Relaxed structures from a DFT study of N on O's site in a stack of amorphous Al2O3 between TiN(001) electrodes

They can include metastable forms and reference structures, such as a clean host or a free molecule. Learned potentials proposed many of the starting structures, and made any amorphous part.

A periodic cell (Al68N66O101Ti65), relaxed in r2SCAN:
300
Lattice="10.79 0 0 0 10.79 0 0.0712 -0.8978 25.9764" pbc="T T T"
N 6.668 0.212 0.046
N 8.285 2.703 0.035
Ti 10.265 3.085 0.035
N 0.827 7.686 0.028
N 9.116 9.335 0.04
Ti 8.689 0.6 0.073
Ti 2.065 1.419 0.099
Ti 5.486 6.481 0.057
N 7.469 6.897 0.073
Ti 9.505 7.311 0.056
Ti 2.882 8.144 0.097
Ti 7.117 8.966 0.131
Ti 0.345 9.688 0.121
Ti 4.633 10.622 0.098
Ti 3.318 6.031 2.017
N 8.719 0.635 2.142
Ti 10.788 1.062 2.119
N 2.071 1.469 2.111
Ti 4.143 1.89 2.063
N 6.222 2.301 2.085
Ti 8.295 2.714 2.142
N 10.368 3.126 2.095
Ti 1.653 3.549 2.063
N 3.733 3.961 2.051
Ti 5.809 4.38 2.099
N 7.878 4.785 2.106
Ti 9.947 5.189 2.098
N 1.241 5.613 2.07
N 5.396 6.451 2.108
Ti 7.461 6.854 2.149
N 9.543 7.269 2.141
Ti 0.844 7.671 2.131
N 2.904 8.104 2.122
Ti 4.981 8.529 2.096
N 7.054 8.941 2.13
Ti 2.492 10.174 2.092
N 4.566 10.605 2.117
Ti 6.642 0.235 2.15
Ti 9.135 9.339 2.178
N 0.419 9.758 2.152
N 6.645 0.227 4.249
Ti 8.723 0.641 4.239
N 10.784 1.053 4.226
Ti 2.073 1.468 4.198
N 4.152 1.888 4.202
Ti 6.228 2.302 4.229
N 8.302 2.711 4.224
Ti 10.371 3.133 4.208
N 1.658 3.546 4.199
Ti 3.735 3.962 4.195
N 5.808 4.375 4.199
Ti 7.878 4.786 4.238
N 9.959 5.201 4.208
Ti 1.254 5.621 4.222
N 3.317 6.032 4.198
Ti 5.379 6.446 4.206
N 7.47 6.864 4.245
Ti 2.908 8.104 4.208
N 4.981 8.524 4.199
Ti 0.421 9.76 4.241
N 2.49 10.183 4.208
Ti 4.556 10.608 4.205
Ti 9.548 7.268 4.258
N 0.827 7.686 4.252
Ti 7.056 8.938 4.261
N 9.128 9.354 4.279
N 4.562 -0.187 6.31
Ti 10.788 1.058 6.333
N 2.072 1.47 6.299
Ti 4.144 1.9 6.33
N 6.228 2.301 6.303
Ti 8.308 2.699 6.322
N 10.381 3.136 6.348
Ti 1.668 3.557 6.329
N 3.731 3.959 6.287
Ti 5.784 4.372 6.296
N 7.889 4.791 6.325
Ti 9.989 5.213 6.315
N 1.249 5.622 6.332
N 5.389 6.45 6.307
N 2.901 8.105 6.333
Ti 4.97 8.523 6.313
N 7.053 8.938 6.342
N 0.414 9.767 6.346
Ti 2.482 10.185 6.326
Ti 6.651 0.209 6.352
N 8.718 0.639 6.384
Ti 3.315 6.016 6.368
Ti 7.473 6.88 6.357
N 9.548 7.28 6.368
Ti 0.83 7.686 6.372
Ti 9.131 9.367 6.375
Ti 4.489 -0.249 8.347
Ti 2.013 1.41 8.327
Ti 6.295 2.374 8.317
Ti 3.807 3.956 8.324
Ti 7.896 4.748 8.341
Ti 5.391 6.444 8.335
Ti 10.3 3.177 8.431
N 5.822 4.373 8.42
N 9.958 5.229 8.414
Ti 1.215 5.648 8.364
Ti 9.56 7.221 8.386
Ti 2.948 8.172 8.413
N 4.976 8.524 8.434
Ti 6.97 8.933 8.369
Ti 0.465 9.775 8.384
N 6.61 0.227 8.518
Ti 8.819 0.716 8.53
N 10.8 1.064 8.491
N 4.153 1.895 8.497
N 8.312 2.727 8.492
N 1.653 3.566 8.496
N 2.476 10.194 8.465
N 3.352 6.024 8.583
N 7.468 6.848 8.584
N 0.821 7.68 8.649
N 9.147 9.318 8.554
O 4.63 -0.046 10.449
Al 6.646 0.411 10.428
Al 4.139 1.87 10.433
Al 1.641 3.488 10.429
O 3.525 3.886 10.439
N 8.537 0.373 10.54
O 2.201 1.596 10.452
O 6.089 2.249 10.482
O 10.612 3.569 10.511
Al 3.542 5.852 10.505
Al 7.2 6.796 10.488
O 2.819 8.132 10.546
O 7.213 8.726 10.479
O 7.872 5.002 10.609
O 5.394 6.392 10.61
Al 9.135 9.36 10.571
O 0.329 9.612 10.599
O 1.573 5.807 10.744
Al 0.92 7.784 10.701
O 9.697 7.509 10.878
Al 1.242 0.237 11.201
Al 6.847 3.647 11.331
Al 9.379 4.363 11.447
Al 3.782 9.391 11.367
O 8.372 2.941 11.978
O 10.79 1.142 12.081
Al 8.979 1.229 12.07
O 6.545 -0.01 12.187
O 4.351 1.896 12.243
O 1.686 3.443 12.238
Al 6.841 8.982 12.249
O 2.496 10.309 12.249
O 3.579 6.005 12.323
O 7.252 7.071 12.363
O 5.048 8.586 12.413
Al 5.345 6.461 12.532
O 8.684 9.141 12.54
O 5.965 4.587 12.573
Al 1.831 5.894 12.557
Al 9.155 7.279 12.735
O 0.992 7.526 12.666
O 9.767 5.472 12.833
Al 3.131 2.805 12.999
Al 5.537 0.948 13.22
Al 0.631 2.309 13.175
O 8.877 0.647 13.819
O 2.091 1.645 13.884
O 1.476 5.036 14.034
Al 2.693 -0.15 14.114
O 4.504 -0.08 14.148
O 6.403 2.16 14.069
Al 5.725 3.709 14.072
O 10.129 2.966 14.172
Al 1.336 8.304 14.248
O 3.929 3.69 14.282
O 5.208 7.006 14.299
Al 8.571 9.697 14.308
O 3.003 8.773 14.363
Al 4.803 8.831 14.39
Al 10.582 4.698 14.461
O 9.296 7.995 14.572
O 6.772 9.429 14.56
O 0.826 9.999 14.655
Al 9.077 1.669 15.264
O 6.268 4.748 15.402
Al 2.615 4.105 15.459
O 9.406 5.483 15.536
O 0.879 7.197 15.537
Al 4.934 5.957 15.625
O 3.205 5.692 15.926
O 2.688 0.487 15.994
O 0.924 3.98 16.05
Al 0.975 0.103 16.146
Al 9.948 7.175 16.089
O 8.379 -0.048 16.153
Al 7.944 4.735 16.178
O 8.119 2.9 16.284
O 4.912 9.095 16.309
Al 6.437 10.117 16.252
O 10.573 1.434 16.351
O 5.799 1.043 16.644
Al 4.016 1.354 16.761
O 3.469 3.08 16.861
Al 1.815 6.281 16.91
O 5.169 6.538 17.245
O 9.871 8.65 17.217
Al 0.339 2.884 17.252
Al 6.824 2.276 17.415
Al 4.204 8.032 17.528
O 7.76 5.725 17.562
O 2.446 7.84 17.636
O 0.167 6.578 17.73
O 1.065 -0.57 17.8
O 7.077 9.463 17.847
Al 8.794 9.937 17.76
Al 0.733 8.428 18.082
O 6.021 3.665 18.156
Al 6.203 5.464 18.213
O 1.93 5.003 18.256
O 3.829 0.778 18.408
O 1.518 2.233 18.4
O 10.05 3.784 18.352
Al 2.84 3.519 18.568
Al 2.082 0.579 18.668
O 7.892 1.516 18.72
Al 0.173 5.295 19.014
O 4.789 8.135 19.191
Al 8.913 2.86 19.355
Al 6.334 8.933 19.355
O 9.282 9.988 19.515
O 5.486 5.534 19.824
O 0.477 8.347 19.847
O 9.64 6.179 20.015
O 5.713 1.935 20.113
O 3.721 3.371 20.097
O 5.763 -0.449 20.184
Al 4.316 0.75 20.213
Al 6.982 0.82 20.22
Al 5.686 3.707 20.168
O 7.782 3.891 20.188
O 7.545 8.015 20.193
Al 9.434 8.027 20.233
O 2.458 0.258 20.28
O 10.033 1.977 20.412
O 0.943 4.504 20.519
Al 4.569 6.896 20.496
O 2.817 6.811 20.616
Al 9.665 0.275 20.93
Al 8.689 5.128 21.092
Al 1.714 8.134 21.107
Al 0.247 3.106 21.43
O 7.995 0.388 21.583
Al 1.844 5.584 21.59
O 5.367 7.571 21.895
O 0.179 0.048 22.027
Al 2.027 0.407 21.986
O 3.966 1.121 21.99
Al 3.75 3.103 22.044
O 5.54 3.726 21.993
Al 7.293 7.697 21.988
O 9.194 8.173 21.999
O 1.725 2.365 22.067
O 9.766 4.14 22.091
O 7.499 5.917 22.085
O 2.407 9.351 22.097
O 0.878 6.949 22.155
O 3.166 4.84 22.427
Al 6.601 4.678 23.077
Al 10.399 7.628 23.199
Al 7.408 -0.202 23.289
O 6.848 8.823 23.348
Al 5.071 8.136 23.636
Al 4.415 0.88 23.798
O 6.204 0.968 23.824
Al 10.725 0.117 23.891
O 1.993 0.363 23.866
O 3.557 2.66 23.859
O 0.964 4.371 23.866
Al 9.844 4.475 23.888
Al 3.671 5.617 23.921
O 5.439 5.693 23.935
O 3.291 7.393 23.855
Al 2.469 9.194 23.906
O 4.298 9.771 23.909
O 8.97 -0.237 24.021
O 10.675 1.988 23.97
Al 1.608 2.645 23.963
O 7.991 4.043 23.974
O 9.694 6.279 24.012
O 0.528 8.959 23.988
N 3.373 5.156 25.724
N 4.229 0.964 25.836
N 5.132 7.703 25.791
N 10.856 0.121 25.943
N 1.731 2.611 25.911
N 5.878 3.479 25.924
N 9.985 4.279 25.887
N 2.537 9.261 25.899
Ti 6.366 1.4 25.963
Ti 3.889 3.047 25.965
Ti 7.881 3.866 25.959
Ti 1.259 4.777 25.959

A periodic cell (Al68N66O101Ti65), relaxed in r2SCAN:
300
Lattice="10.79 0 0 0 10.79 0 0.0712 -0.8978 25.9764" pbc="T T T"
N 6.662 0.209 0.041
N 8.278 2.7 0.03
Ti 10.257 3.082 0.03
Ti 9.501 7.307 0.05
N 0.822 7.682 0.03
N 9.111 9.331 0.036
Ti 8.683 0.596 0.067
Ti 2.057 1.418 0.096
Ti 5.478 6.479 0.054
N 7.463 6.894 0.067
Ti 2.873 8.14 0.097
Ti 7.11 8.963 0.121
Ti 0.339 9.684 0.117
Ti 4.628 10.618 0.093
N 3.726 3.955 2.046
Ti 3.311 6.024 2.014
Ti 6.635 0.229 2.141
N 8.712 0.629 2.131
Ti 10.78 1.056 2.112
N 2.064 1.462 2.105
Ti 4.136 1.886 2.058
N 6.215 2.296 2.075
Ti 8.287 2.71 2.133
N 10.362 3.12 2.092
Ti 1.645 3.544 2.06
Ti 5.804 4.374 2.092
N 7.871 4.779 2.099
Ti 9.94 5.183 2.091
N 1.234 5.606 2.07
N 5.39 6.446 2.103
Ti 7.456 6.847 2.143
N 9.536 7.262 2.136
Ti 0.836 7.662 2.13
N 2.898 8.097 2.119
Ti 4.975 8.523 2.091
N 7.048 8.934 2.119
N 0.413 9.75 2.144
Ti 2.485 10.167 2.09
N 4.559 10.598 2.109
Ti 9.129 9.331 2.17
N 6.635 0.217 4.233
Ti 8.714 0.631 4.228
N 10.779 1.043 4.21
Ti 2.066 1.46 4.187
N 4.144 1.878 4.193
Ti 6.219 2.294 4.214
N 8.293 2.703 4.209
Ti 10.364 3.126 4.206
N 1.652 3.537 4.195
Ti 3.727 3.954 4.19
N 5.801 4.366 4.19
Ti 7.872 4.778 4.23
N 9.953 5.192 4.206
Ti 1.248 5.61 4.22
N 3.309 6.021 4.196
Ti 5.37 6.435 4.198
N 7.463 6.854 4.236
N 0.821 7.675 4.249
Ti 2.901 8.09 4.202
N 4.973 8.514 4.193
Ti 7.047 8.927 4.247
Ti 0.415 9.749 4.231
N 2.484 10.172 4.2
Ti 4.548 10.596 4.193
Ti 9.543 7.254 4.255
N 9.121 9.341 4.263
N 4.553 -0.202 6.301
Ti 6.632 0.196 6.328
N 8.707 0.624 6.33
Ti 10.787 1.042 6.312
N 2.067 1.456 6.29
Ti 4.135 1.884 6.315
N 6.217 2.289 6.286
Ti 8.295 2.694 6.304
N 10.374 3.124 6.313
Ti 1.666 3.542 6.321
N 3.724 3.944 6.276
Ti 5.773 4.361 6.286
N 7.881 4.781 6.314
Ti 9.985 5.207 6.321
N 1.244 5.608 6.338
N 5.381 6.437 6.297
Ti 7.466 6.869 6.345
N 2.894 8.089 6.332
Ti 4.958 8.508 6.304
N 7.044 8.925 6.324
N 0.41 9.752 6.327
Ti 2.479 10.17 6.311
Ti 3.305 6.002 6.369
N 9.544 7.266 6.364
Ti 0.827 7.67 6.368
Ti 9.128 9.343 6.352
Ti 4.484 -0.262 8.347
Ti 2.008 1.398 8.322
Ti 6.281 2.361 8.299
Ti 10.3 3.152 8.348
Ti 3.792 3.92 8.309
Ti 7.885 4.736 8.325
Ti 5.377 6.429 8.323
Ti 6.96 8.932 8.345
Ti 8.788 0.679 8.411
N 5.813 4.358 8.406
Ti 1.216 5.618 8.377
Ti 9.563 7.213 8.388
Ti 2.942 8.148 8.42
N 4.968 8.508 8.429
Ti 0.46 9.772 8.357
N 2.47 10.178 8.443
N 6.598 0.219 8.499
N 10.789 1.05 8.463
N 4.15 1.874 8.48
N 8.301 2.713 8.468
N 1.628 3.542 8.528
N 9.957 5.202 8.452
N 9.148 9.308 8.523
N 3.346 5.991 8.599
N 7.458 6.844 8.55
N 0.822 7.659 8.662
O 4.611 -0.064 10.43
Al 6.676 0.449 10.427
N 8.552 0.419 10.424
O 2.218 1.559 10.425
Al 4.133 1.86 10.443
O 3.565 3.805 10.444
Al 7.175 6.808 10.446
O 7.225 8.734 10.42
O 6.08 2.254 10.476
Al 1.633 3.493 10.484
Al 3.588 5.713 10.506
O 2.778 8.135 10.538
O 10.459 3.324 10.554
O 7.841 5.047 10.568
O 5.393 6.361 10.587
Al 9.147 9.412 10.556
O 0.334 9.649 10.57
O 1.587 5.519 10.748
Al 0.9 7.879 10.694
O 9.745 7.518 10.839
Al 9.415 1.792 11.143
Al 1.314 0.208 11.216
Al 6.81 3.68 11.32
Al 9.349 4.474 11.412
Al 3.798 9.358 11.367
O 8.368 3.024 11.887
O 10.802 1.101 11.995
O 6.537 -0.047 12.144
Al 6.848 8.976 12.171
O 4.328 1.849 12.259
O 1.606 3.275 12.275
O 3.588 5.999 12.299
O 7.271 7.077 12.311
O 2.522 10.255 12.271
O 5.08 8.537 12.381
O 8.691 9.142 12.432
Al 1.843 5.866 12.531
Al 5.35 6.481 12.53
O 5.95 4.597 12.582
O 1.041 7.506 12.609
Al 9.174 7.276 12.683
O 9.794 5.504 12.783
Al 3.056 2.673 13.049
Al 5.574 0.923 13.21
Al 0.513 2.133 13.285
O 2.028 1.516 13.93
O 6.427 2.154 14.041
O 1.494 5.01 13.999
O 4.545 -0.126 14.132
Al 5.696 3.68 14.07
Al 2.733 -0.229 14.168
O 9.295 0.452 14.178
O 10.101 2.98 14.218
Al 1.408 8.251 14.228
Al 8.668 9.654 14.155
O 3.892 3.607 14.282
O 5.282 7.011 14.302
O 3.084 8.689 14.352
Al 4.874 8.827 14.429
Al 10.609 4.674 14.487
O 9.355 7.972 14.464
O 6.9 9.498 14.627
O 0.963 9.924 14.702
Al 9.089 1.616 15.422
O 6.244 4.727 15.399
Al 2.616 4.131 15.45
O 9.401 5.509 15.505
O 0.888 7.153 15.496
Al 4.954 5.97 15.63
O 3.215 5.717 15.891
O 2.735 0.482 16.038
Al 9.957 7.204 16.04
Al 1 0.115 16.148
O 0.924 4.034 16.064
Al 7.945 4.748 16.162
O 8.145 2.952 16.332
O 4.965 9.105 16.311
Al 6.489 10.191 16.302
O 10.644 1.468 16.432
O 8.216 0.29 16.515
O 5.751 1.088 16.663
Al 4.007 1.415 16.808
O 3.444 3.133 16.887
Al 1.819 6.306 16.892
O 9.875 8.738 17.126
Al 0.36 2.934 17.291
O 5.156 6.533 17.258
Al 6.879 2.237 17.424
O 7.75 5.744 17.541
Al 4.219 8.052 17.52
O 2.45 7.87 17.602
O 0.151 6.639 17.712
O 1.077 -0.54 17.819
Al 8.781 9.977 17.806
O 7.09 9.398 17.865
Al 0.731 8.469 18.062
O 6.047 3.644 18.189
Al 6.207 5.449 18.207
O 1.92 5.059 18.257
O 10.051 3.828 18.383
O 3.82 0.841 18.454
O 1.524 2.292 18.462
Al 2.835 3.577 18.595
Al 2.072 0.623 18.687
O 7.864 1.567 18.843
Al 0.16 5.351 19.006
O 4.785 8.159 19.192
Al 8.905 2.906 19.387
Al 6.337 8.944 19.37
O 9.295 9.979 19.549
O 5.5 5.553 19.825
O 0.484 8.358 19.834
O 9.64 6.219 20.025
O 3.715 3.44 20.122
O 5.763 -0.432 20.197
Al 4.304 0.746 20.235
O 5.67 1.956 20.203
Al 5.689 3.727 20.175
O 7.782 3.938 20.229
O 7.544 8.036 20.226
Al 9.435 8.066 20.25
O 2.441 0.25 20.291
Al 6.957 0.864 20.281
O 10.036 2.002 20.427
O 0.95 4.54 20.506
Al 4.584 6.915 20.485
O 2.832 6.839 20.608
Al 9.659 0.303 20.94
Al 8.7 5.168 21.111
Al 1.719 8.16 21.092
Al 0.261 3.139 21.405
O 7.993 0.397 21.612
Al 1.866 5.615 21.558
O 5.366 7.583 21.898
O 0.172 0.058 22.038
Al 2.019 0.417 21.994
O 3.937 1.12 22.009
Al 3.751 3.127 22.045
O 5.531 3.762 22.012
Al 7.297 7.715 22.004
O 9.201 8.189 22.019
O 1.714 2.383 22.074
O 9.79 4.169 22.095
O 7.51 5.943 22.117
O 0.891 6.964 22.146
O 2.402 9.361 22.109
O 3.145 4.854 22.439
Al 6.603 4.699 23.083
Al 10.411 7.627 23.196
Al 7.404 -0.199 23.299
O 6.843 8.825 23.372
Al 5.064 8.136 23.631
Al 4.403 0.884 23.799
O 6.194 0.97 23.828
Al 10.72 0.12 23.892
O 1.983 0.375 23.878
O 3.551 2.672 23.865
O 0.963 4.368 23.906
Al 9.849 4.474 23.89
Al 3.664 5.624 23.923
O 5.434 5.714 23.941
O 3.286 7.398 23.864
Al 2.464 9.193 23.909
O 4.293 9.771 23.916
O 8.967 -0.238 24.03
O 10.665 1.991 23.986
Al 1.602 2.644 23.963
O 7.993 4.045 23.973
O 9.707 6.278 24.015
O 0.529 8.96 23.994
N 3.369 5.155 25.726
N 4.221 0.963 25.835
N 5.123 7.7 25.806
N 10.85 0.117 25.945
N 1.726 2.606 25.918
N 5.872 3.477 25.918
Ti 7.875 3.863 25.95
N 9.976 4.277 25.894
N 2.531 9.259 25.902
Ti 6.359 1.398 25.955
Ti 3.882 3.048 25.959
Ti 1.256 4.77 25.955

A periodic cell (Al68N65O102Ti65), relaxed in r2SCAN:
300
Lattice="10.79 0 0 0 10.79 0 0.0712 -0.8978 25.9764" pbc="T T T"
N 6.671 0.215 0.047
N 8.288 2.704 0.034
Ti 10.268 3.087 0.037
N 0.828 7.689 0.027
N 9.118 9.338 0.041
Ti 8.693 0.604 0.073
Ti 2.067 1.422 0.101
Ti 5.487 6.484 0.06
N 7.471 6.9 0.074
Ti 9.506 7.314 0.057
Ti 2.885 8.148 0.1
Ti 7.119 8.97 0.135
Ti 0.346 9.691 0.124
Ti 4.635 10.623 0.099
Ti 3.322 6.033 2.017
Ti 10.789 1.064 2.117
N 2.072 1.472 2.114
Ti 4.144 1.892 2.066
N 6.224 2.304 2.087
Ti 8.3 2.717 2.139
N 10.37 3.129 2.096
Ti 1.653 3.55 2.063
N 3.735 3.963 2.052
Ti 5.813 4.382 2.1
N 7.88 4.787 2.108
Ti 9.948 5.192 2.098
N 1.243 5.616 2.07
N 5.398 6.454 2.111
Ti 7.462 6.858 2.15
N 9.545 7.273 2.143
Ti 0.845 7.675 2.131
N 2.905 8.108 2.125
Ti 4.981 8.533 2.096
N 7.056 8.944 2.133
Ti 2.494 10.179 2.092
N 4.568 10.608 2.119
Ti 6.646 0.238 2.15
N 8.721 0.638 2.151
Ti 9.138 9.343 2.177
N 0.422 9.761 2.154
N 10.789 1.058 4.228
Ti 2.074 1.471 4.198
N 4.153 1.893 4.206
Ti 6.23 2.307 4.23
N 8.303 2.717 4.226
Ti 10.373 3.135 4.206
N 1.66 3.549 4.201
Ti 3.737 3.965 4.196
N 5.809 4.379 4.202
Ti 7.879 4.789 4.238
N 9.961 5.203 4.208
Ti 1.257 5.625 4.221
N 3.318 6.035 4.199
Ti 5.379 6.448 4.207
N 7.472 6.867 4.248
Ti 2.909 8.108 4.209
N 4.982 8.527 4.202
Ti 0.423 9.765 4.242
N 2.492 10.186 4.212
Ti 4.556 10.61 4.211
N 6.645 0.23 4.251
Ti 8.726 0.645 4.26
Ti 9.551 7.272 4.264
N 0.829 7.69 4.254
Ti 7.057 8.942 4.262
N 9.13 9.356 4.28
N 4.561 -0.184 6.31
Ti 10.795 1.061 6.346
N 2.076 1.474 6.302
Ti 4.146 1.906 6.334
N 6.229 2.304 6.304
Ti 8.306 2.712 6.331
N 10.382 3.14 6.347
Ti 1.671 3.561 6.331
N 3.732 3.964 6.288
Ti 5.784 4.375 6.303
N 7.889 4.797 6.327
Ti 9.99 5.219 6.317
N 1.251 5.625 6.328
N 5.39 6.453 6.31
N 2.903 8.108 6.333
Ti 4.973 8.525 6.318
N 7.053 8.942 6.34
N 0.416 9.769 6.347
Ti 2.486 10.189 6.336
Ti 6.643 0.21 6.353
N 8.72 0.644 6.368
Ti 3.316 6.019 6.371
Ti 7.473 6.887 6.361
N 9.549 7.28 6.366
Ti 0.831 7.688 6.375
Ti 9.132 9.357 6.378
Ti 4.486 -0.247 8.341
Ti 2.005 1.413 8.333
Ti 6.298 2.383 8.319
Ti 3.807 3.962 8.325
Ti 7.897 4.749 8.346
Ti 5.394 6.448 8.338
Ti 8.808 0.713 8.407
Ti 10.298 3.176 8.427
N 5.825 4.376 8.438
N 9.958 5.231 8.417
Ti 1.215 5.649 8.358
Ti 9.56 7.221 8.381
Ti 2.951 8.174 8.407
N 4.978 8.527 8.443
Ti 6.971 8.932 8.362
Ti 0.466 9.781 8.381
N 6.638 0.229 8.542
N 10.796 1.063 8.508
N 4.154 1.894 8.506
N 8.311 2.727 8.504
N 1.652 3.57 8.501
N 2.475 10.196 8.488
N 3.354 6.028 8.59
N 7.47 6.861 8.607
N 9.14 9.341 8.591
N 0.817 7.682 8.664
Al 6.574 0.359 10.418
Al 4.131 1.898 10.43
Al 1.637 3.507 10.427
O 4.656 -0.055 10.473
O 2.197 1.605 10.469
O 6.095 2.225 10.486
O 10.607 3.563 10.516
O 3.526 3.886 10.454
Al 3.536 5.882 10.505
Al 7.211 6.812 10.5
O 7.22 8.802 10.511
O 8.516 0.341 10.598
O 7.867 5.003 10.626
O 5.402 6.414 10.629
O 2.822 8.109 10.559
Al 9.139 9.314 10.568
O 0.292 9.605 10.615
O 1.567 5.801 10.749
Al 0.921 7.771 10.689
O 9.67 7.486 10.88
Al 1.226 0.234 11.176
Al 6.83 3.645 11.31
Al 9.369 4.347 11.443
Al 3.779 9.382 11.362
O 8.353 2.896 11.938
O 10.727 1.125 12.035
Al 8.917 1.196 12.114
O 6.632 0.048 12.196
O 4.35 1.9 12.242
O 1.664 3.452 12.24
O 2.48 10.298 12.227
O 3.574 6.013 12.328
Al 6.861 9.001 12.307
O 7.267 7.096 12.372
O 5.059 8.62 12.42
Al 5.347 6.453 12.53
O 8.727 9.173 12.535
O 5.963 4.585 12.571
Al 1.826 5.887 12.559
Al 9.18 7.269 12.737
O 0.961 7.515 12.666
O 9.76 5.449 12.835
Al 3.108 2.793 12.988
Al 0.598 2.292 13.13
Al 5.54 0.959 13.212
O 8.878 0.644 13.841
O 2.056 1.615 13.836
O 1.476 5.044 14.043
Al 2.685 -0.153 14.088
O 4.504 -0.084 14.12
O 6.402 2.164 14.073
Al 5.709 3.706 14.068
O 10.119 2.953 14.158
Al 1.32 8.299 14.245
O 3.912 3.668 14.276
O 5.204 7.008 14.291
O 2.988 8.775 14.345
Al 8.603 9.689 14.332
Al 4.787 8.829 14.374
Al 10.586 4.681 14.462
O 6.789 9.423 14.52
O 9.302 7.981 14.57
O 0.803 9.991 14.653
Al 9.085 1.678 15.274
O 6.262 4.747 15.393
Al 2.614 4.102 15.46
O 9.41 5.469 15.537
O 0.882 7.196 15.543
Al 4.937 5.963 15.624
O 3.211 5.686 15.927
O 2.689 0.491 15.963
O 0.921 3.956 16.038
O 8.383 -0.079 16.146
Al 0.979 0.102 16.139
Al 9.952 7.159 16.098
Al 7.939 4.73 16.173
Al 6.444 10.108 16.238
O 8.117 2.895 16.283
O 4.917 9.091 16.285
O 10.571 1.428 16.356
O 5.802 1.035 16.637
Al 4.016 1.346 16.754
O 3.471 3.073 16.859
Al 1.824 6.282 16.914
O 5.176 6.546 17.241
O 9.87 8.639 17.219
Al 0.342 2.879 17.258
Al 6.819 2.272 17.419
Al 4.211 8.037 17.524
O 7.76 5.73 17.551
O 2.453 7.84 17.633
O 0.174 6.572 17.732
O 1.073 -0.575 17.79
O 7.07 9.454 17.841
Al 8.79 9.921 17.765
O 6.022 3.67 18.145
Al 0.736 8.425 18.082
O 1.93 4.993 18.248
Al 6.206 5.467 18.212
O 3.827 0.761 18.397
O 1.522 2.226 18.399
O 10.052 3.781 18.353
Al 2.844 3.513 18.567
Al 2.081 0.573 18.671
O 7.895 1.513 18.716
Al 0.178 5.29 19.021
O 4.787 8.135 19.189
Al 8.916 2.857 19.357
Al 6.333 8.93 19.358
O 9.283 9.986 19.514
O 5.484 5.535 19.82
O 0.48 8.346 19.845
O 9.642 6.177 20.013
O 5.714 1.934 20.095
O 3.725 3.367 20.093
O 5.764 -0.449 20.182
Al 4.318 0.749 20.21
Al 6.983 0.82 20.221
Al 5.686 3.707 20.167
O 7.781 3.892 20.179
O 7.549 8.013 20.19
Al 9.437 8.023 20.236
O 2.463 0.258 20.28
O 10.035 1.976 20.414
O 0.945 4.501 20.523
Al 4.564 6.894 20.498
O 2.812 6.805 20.619
Al 9.665 0.273 20.933
Al 8.687 5.127 21.09
Al 1.715 8.13 21.11
Al 0.246 3.103 21.442
O 7.994 0.388 21.581
Al 1.837 5.578 21.61
O 5.368 7.574 21.89
O 0.182 0.047 22.024
Al 2.03 0.406 21.988
O 3.974 1.122 21.987
Al 3.753 3.101 22.046
O 5.545 3.723 21.99
Al 7.293 7.697 21.989
O 9.194 8.174 21.998
O 1.731 2.363 22.064
O 9.761 4.139 22.088
O 7.496 5.917 22.08
O 2.409 9.35 22.095
O 0.873 6.95 22.157
O 3.176 4.841 22.425
Al 6.603 4.677 23.079
Al 10.397 7.632 23.205
Al 7.408 -0.201 23.294
O 6.849 8.824 23.346
Al 5.072 8.136 23.638
Al 4.418 0.881 23.8
O 6.206 0.97 23.823
O 0.966 4.375 23.846
Al 10.728 0.119 23.892
O 1.997 0.363 23.864
O 3.559 2.66 23.858
Al 9.842 4.477 23.888
Al 3.675 5.619 23.922
O 5.443 5.697 23.932
O 3.293 7.393 23.851
Al 2.471 9.195 23.907
O 4.301 9.772 23.908
O 8.973 -0.236 24.018
O 10.678 1.991 23.962
Al 1.611 2.648 23.962
O 7.992 4.044 23.974
O 9.692 6.28 24.01
O 0.53 8.962 23.987
N 3.375 5.158 25.723
N 4.231 0.966 25.837
N 5.134 7.705 25.789
N 10.859 0.124 25.941
N 1.733 2.616 25.908
N 5.88 3.482 25.924
N 9.989 4.282 25.884
N 2.54 9.263 25.9
Ti 6.371 1.402 25.967
Ti 3.892 3.05 25.967
Ti 7.883 3.87 25.962
Ti 1.261 4.781 25.963
